Relaxed structures from a DFT study of atomic Cl adsorbed on bare Al(111)

They can include metastable forms and reference structures, such as a clean host or a free molecule. Learned potentials proposed many of the starting structures, and made any amorphous part.

A slab (Al64Cl), relaxed in r2SCAN+rVV10 with the first 32 atoms held:
65
Lattice="11.281 0 0 -5.6405 9.7697 0 0 0 24" pbc="T T F"
Al 0 1.628 5
Al 2.82 1.628 5
Al 5.641 1.628 5
Al 8.461 1.628 5
Al -1.41 4.071 5
Al 1.41 4.071 5
Al 4.23 4.071 5
Al 7.051 4.071 5
Al -2.82 6.513 5
Al 0 6.513 5
Al 2.82 6.513 5
Al 5.641 6.513 5
Al -4.23 8.956 5
Al -1.41 8.956 5
Al 1.41 8.956 5
Al 4.23 8.956 5
Al 1.41 0.814 7.303
Al 4.23 0.814 7.303
Al 7.051 0.814 7.303
Al 9.871 0.814 7.303
Al 0 3.257 7.303
Al 2.82 3.257 7.303
Al 5.641 3.257 7.303
Al 8.461 3.257 7.303
Al -1.41 5.699 7.303
Al 1.41 5.699 7.303
Al 4.23 5.699 7.303
Al 7.051 5.699 7.303
Al -2.82 8.141 7.303
Al 0 8.141 7.303
Al 2.82 8.141 7.303
Al 5.641 8.141 7.303
Al 2.803 0.007 9.618
Al 5.622 0.012 9.601
Al 8.453 0.002 9.61
Al 11.275 0.003 9.623
Al 1.398 2.449 9.617
Al 9.866 2.448 9.609
Al 4.213 2.45 9.617
Al 7.035 2.452 9.61
Al -0.007 4.919 9.628
Al 2.815 4.888 9.607
Al 5.625 4.896 9.617
Al 8.441 4.895 9.601
Al -1.399 7.321 9.636
Al 1.377 7.316 9.629
Al 4.219 7.334 9.617
Al 7.037 7.339 9.618
Al -0.012 1.634 11.945
Al 2.804 1.639 11.949
Al 5.62 1.644 11.937
Al 8.445 1.638 11.925
Al -1.436 4.077 11.897
Al 1.404 4.073 11.915
Al 4.218 4.078 11.94
Al 7.028 4.081 11.937
Al -2.851 6.518 11.914
Al 2.816 6.517 11.915
Al 5.623 6.522 11.949
Al -1.43 8.98 11.913
Al 1.392 8.976 11.896
Al 4.22 8.963 11.945
Al -4.25 8.967 11.953
Al -0.015 6.522 12.305
Cl -0.016 6.527 14.492

A slab (Al64Cl), relaxed in rev-vdW-DF2 with the first 32 atoms held:
65
Lattice="11.4311 0 0 -5.7155 9.8996 0 0 0 24.3192" pbc="T T F"
Al 0 1.65 5.066
Al 2.857 1.65 5.066
Al 5.716 1.65 5.066
Al 8.573 1.65 5.066
Al -1.429 4.125 5.066
Al 1.429 4.125 5.066
Al 4.286 4.125 5.066
Al 7.145 4.125 5.066
Al -2.857 6.6 5.066
Al 0 6.6 5.066
Al 2.857 6.6 5.066
Al 5.716 6.6 5.066
Al -4.286 9.075 5.066
Al -1.429 9.075 5.066
Al 1.429 9.075 5.066
Al 4.286 9.075 5.066
Al 1.429 0.825 7.4
Al 4.286 0.825 7.4
Al 7.145 0.825 7.4
Al 10.002 0.825 7.4
Al 0 3.3 7.4
Al 2.858 3.3 7.4
Al 5.716 3.3 7.4
Al 8.573 3.3 7.4
Al -1.429 5.775 7.4
Al 1.429 5.775 7.4
Al 4.286 5.775 7.4
Al 7.145 5.775 7.4
Al -2.857 8.249 7.4
Al 0 8.249 7.4
Al 2.858 8.249 7.4
Al 5.716 8.249 7.4
Al 5.717 0.001 9.733
Al -1.416 2.47 9.744
Al 1.434 2.472 9.747
Al 4.287 2.472 9.744
Al 7.146 2.474 9.741
Al -2.858 4.949 9.733
Al 2.871 4.942 9.737
Al 5.718 4.951 9.744
Al -4.282 7.426 9.747
Al 4.292 7.421 9.747
Al -2.857 9.894 9.746
Al 2.868 9.891 9.744
Al 0.011 4.978 9.753
Al -1.398 7.407 9.752
Al 1.41 7.401 9.753
Al -5.703 9.892 9.754
Al 0.022 1.638 12.119
Al 2.877 1.639 12.114
Al 5.73 1.643 12.104
Al 8.59 1.64 12.105
Al -1.416 4.122 12.07
Al 1.45 4.118 12.086
Al 4.307 4.113 12.105
Al 7.157 4.116 12.104
Al -2.837 6.586 12.079
Al 2.874 6.585 12.086
Al 5.735 6.588 12.114
Al -4.268 9.064 12.12
Al -1.406 9.064 12.078
Al 1.438 9.065 12.069
Al 4.308 9.062 12.119
Al 0.022 6.587 12.547
Cl 0.02 6.589 14.742

A slab (Al64Cl), relaxed in vdW-DF2 with the first 32 atoms held:
65
Lattice="11.5698 0 0 -5.7849 10.0198 0 0 0 24.6144" pbc="T T F"
Al 0 1.67 5.128
Al 2.892 1.67 5.128
Al 5.785 1.67 5.128
Al 8.678 1.67 5.128
Al -1.446 4.175 5.128
Al 1.446 4.175 5.128
Al 4.338 4.175 5.128
Al 7.231 4.175 5.128
Al -2.892 6.68 5.128
Al 0 6.68 5.128
Al 2.892 6.68 5.128
Al 5.785 6.68 5.128
Al -4.338 9.185 5.128
Al -1.446 9.185 5.128
Al 1.446 9.185 5.128
Al 4.338 9.185 5.128
Al 1.446 0.835 7.49
Al 4.338 0.835 7.49
Al 7.231 0.835 7.49
Al 10.124 0.835 7.49
Al 0 3.34 7.49
Al 2.892 3.34 7.49
Al 5.785 3.34 7.49
Al 8.678 3.34 7.49
Al -1.446 5.845 7.49
Al 1.446 5.845 7.49
Al 4.338 5.845 7.49
Al 7.231 5.845 7.49
Al -2.892 8.349 7.49
Al 0 8.349 7.49
Al 2.892 8.349 7.49
Al 5.785 8.349 7.49
Al 0.021 5.032 9.847
Al 1.438 7.486 9.847
Al -1.42 2.491 9.866
Al 1.47 2.497 9.863
Al 4.353 2.496 9.869
Al 7.245 2.497 9.873
Al -2.873 5.003 9.875
Al 2.915 4.997 9.87
Al 5.8 5.002 9.87
Al -4.319 7.508 9.864
Al -1.412 7.495 9.85
Al 4.358 7.498 9.863
Al -5.755 10.002 9.867
Al -2.877 10.006 9.864
Al 0.016 10.006 9.875
Al 2.917 10.004 9.866
Al -1.384 4.196 12.241
Al 1.459 9.12 12.241
Al 0.05 1.647 12.267
Al 2.935 1.644 12.273
Al 5.823 1.644 12.283
Al 8.719 1.646 12.277
Al 1.468 4.185 12.252
Al 4.378 4.152 12.267
Al 7.273 4.155 12.283
Al -2.812 6.663 12.261
Al 2.894 6.656 12.252
Al 5.829 6.656 12.274
Al -1.391 9.124 12.261
Al -4.294 9.159 12.264
Al 4.384 9.153 12.267
Al 0.046 6.653 13.11
Cl 0.066 6.642 15.306

A slab (Al64Cl), relaxed in RPBE with the first 32 atoms held:
65
Lattice="11.4942 0 0 -5.7471 9.9543 0 0 0 24.4536" pbc="T T F"
Al 0 1.659 5.095
Al 2.873 1.659 5.095
Al 5.748 1.659 5.095
Al 8.621 1.659 5.095
Al -1.437 4.148 5.095
Al 1.437 4.148 5.095
Al 4.31 4.148 5.095
Al 7.184 4.148 5.095
Al -2.873 6.636 5.095
Al 0 6.636 5.095
Al 2.873 6.636 5.095
Al 5.748 6.636 5.095
Al -4.31 9.125 5.095
Al -1.437 9.125 5.095
Al 1.437 9.125 5.095
Al 4.31 9.125 5.095
Al 1.437 0.829 7.441
Al 4.31 0.829 7.441
Al 7.184 0.829 7.441
Al 10.058 0.829 7.441
Al 0 3.319 7.441
Al 2.873 3.319 7.441
Al 5.748 3.319 7.441
Al 8.621 3.319 7.441
Al -1.437 5.807 7.441
Al 1.437 5.807 7.441
Al 4.31 5.807 7.441
Al 7.184 5.807 7.441
Al -2.873 8.295 7.441
Al 0 8.295 7.441
Al 2.873 8.295 7.441
Al 5.748 8.295 7.441
Al 5.746 0.001 9.782
Al -1.427 2.487 9.79
Al 1.439 2.489 9.789
Al 4.308 2.488 9.788
Al 7.184 2.489 9.787
Al -2.874 4.978 9.783
Al 0.007 5.008 9.805
Al 2.881 4.973 9.784
Al 5.747 4.98 9.788
Al -1.407 7.449 9.804
Al 1.413 7.444 9.805
Al -4.307 7.469 9.789
Al 4.312 7.464 9.789
Al -5.738 9.949 9.795
Al 2.88 9.947 9.79
Al -2.874 9.95 9.789
Al -1.43 4.149 12.124
Al 1.449 4.145 12.134
Al 4.324 4.14 12.145
Al -2.859 6.627 12.13
Al 2.882 6.627 12.134
Al -1.421 9.117 12.13
Al 1.439 9.118 12.124
Al 0.016 1.65 12.16
Al 2.885 1.651 12.154
Al 5.754 1.656 12.151
Al 8.631 1.653 12.157
Al 7.19 4.143 12.152
Al 5.759 6.63 12.154
Al -4.299 9.118 12.156
Al 4.326 9.116 12.16
Al 0.014 6.628 12.668
Cl 0.016 6.627 14.874

A slab (Al64), relaxed in rev-vdW-DF2 with the first 32 atoms held:
64
Lattice="11.4311 0 0 -5.7155 9.8996 0 0 0 24.3192" pbc="T T F"
Al 0 1.65 5.066
Al 2.857 1.65 5.066
Al 5.716 1.65 5.066
Al 8.573 1.65 5.066
Al -1.429 4.125 5.066
Al 1.429 4.125 5.066
Al 4.286 4.125 5.066
Al 7.145 4.125 5.066
Al -2.857 6.6 5.066
Al 0 6.6 5.066
Al 2.857 6.6 5.066
Al 5.716 6.6 5.066
Al -4.286 9.075 5.066
Al -1.429 9.075 5.066
Al 1.429 9.075 5.066
Al 4.286 9.075 5.066
Al 1.429 0.825 7.4
Al 4.286 0.825 7.4
Al 7.145 0.825 7.4
Al 10.002 0.825 7.4
Al 0 3.3 7.4
Al 2.858 3.3 7.4
Al 5.716 3.3 7.4
Al 8.573 3.3 7.4
Al -1.429 5.775 7.4
Al 1.429 5.775 7.4
Al 4.286 5.775 7.4
Al 7.145 5.775 7.4
Al -2.857 8.249 7.4
Al 0 8.249 7.4
Al 2.858 8.249 7.4
Al 5.716 8.249 7.4
Al -1.42 2.47 9.753
Al 1.437 2.47 9.751
Al 4.296 2.47 9.751
Al 7.153 2.47 9.753
Al -2.849 4.945 9.753
Al 0.009 4.945 9.753
Al 2.866 4.945 9.752
Al 5.724 4.945 9.751
Al -4.278 7.42 9.751
Al -1.42 7.42 9.752
Al 1.438 7.42 9.753
Al 4.295 7.42 9.751
Al -5.707 9.895 9.752
Al -2.849 9.894 9.751
Al 0.009 9.894 9.752
Al 2.866 9.894 9.753
Al 0.021 1.638 12.122
Al 2.878 1.638 12.119
Al 5.735 1.639 12.122
Al 8.594 1.638 12.125
Al -1.408 4.113 12.125
Al 1.45 4.113 12.121
Al 4.307 4.113 12.119
Al 7.164 4.114 12.122
Al -2.838 6.588 12.121
Al 0.021 6.588 12.121
Al 2.879 6.588 12.121
Al 5.736 6.588 12.119
Al -4.266 9.063 12.119
Al -1.409 9.063 12.121
Al 1.45 9.063 12.124
Al 4.308 9.062 12.122

A slab (Al64), relaxed in RPBE with the first 32 atoms held:
64
Lattice="11.4942 0 0 -5.7471 9.9543 0 0 0 24.4536" pbc="T T F"
Al 0 1.659 5.095
Al 2.873 1.659 5.095
Al 5.748 1.659 5.095
Al 8.621 1.659 5.095
Al -1.437 4.148 5.095
Al 1.437 4.148 5.095
Al 4.31 4.148 5.095
Al 7.184 4.148 5.095
Al -2.873 6.636 5.095
Al 0 6.636 5.095
Al 2.873 6.636 5.095
Al 5.748 6.636 5.095
Al -4.31 9.125 5.095
Al -1.437 9.125 5.095
Al 1.437 9.125 5.095
Al 4.31 9.125 5.095
Al 1.437 0.829 7.441
Al 4.31 0.829 7.441
Al 7.184 0.829 7.441
Al 10.058 0.829 7.441
Al 0 3.319 7.441
Al 2.873 3.319 7.441
Al 5.748 3.319 7.441
Al 8.621 3.319 7.441
Al -1.437 5.807 7.441
Al 1.437 5.807 7.441
Al 4.31 5.807 7.441
Al 7.184 5.807 7.441
Al -2.873 8.295 7.441
Al 0 8.295 7.441
Al 2.873 8.295 7.441
Al 5.748 8.295 7.441
Al -1.433 2.486 9.797
Al 1.441 2.486 9.795
Al 4.315 2.486 9.795
Al 7.189 2.486 9.797
Al -2.869 4.975 9.797
Al 0.004 4.974 9.796
Al 2.877 4.975 9.795
Al 5.752 4.974 9.795
Al -4.306 7.463 9.795
Al -1.433 7.463 9.796
Al 1.442 7.464 9.796
Al 4.315 7.463 9.795
Al -5.744 9.952 9.796
Al -2.869 9.952 9.795
Al 0.005 9.951 9.797
Al 2.877 9.952 9.797
Al 0.011 1.653 12.167
Al 2.885 1.653 12.163
Al 5.757 1.653 12.166
Al 8.631 1.653 12.17
Al -1.426 4.141 12.169
Al 1.448 4.141 12.165
Al 4.321 4.141 12.164
Al 7.194 4.142 12.167
Al -2.863 6.63 12.165
Al 0.011 6.63 12.159
Al 2.885 6.63 12.165
Al 5.758 6.63 12.164
Al -4.3 9.119 12.163
Al -1.426 9.119 12.164
Al 1.448 9.119 12.168
Al 4.321 9.118 12.167
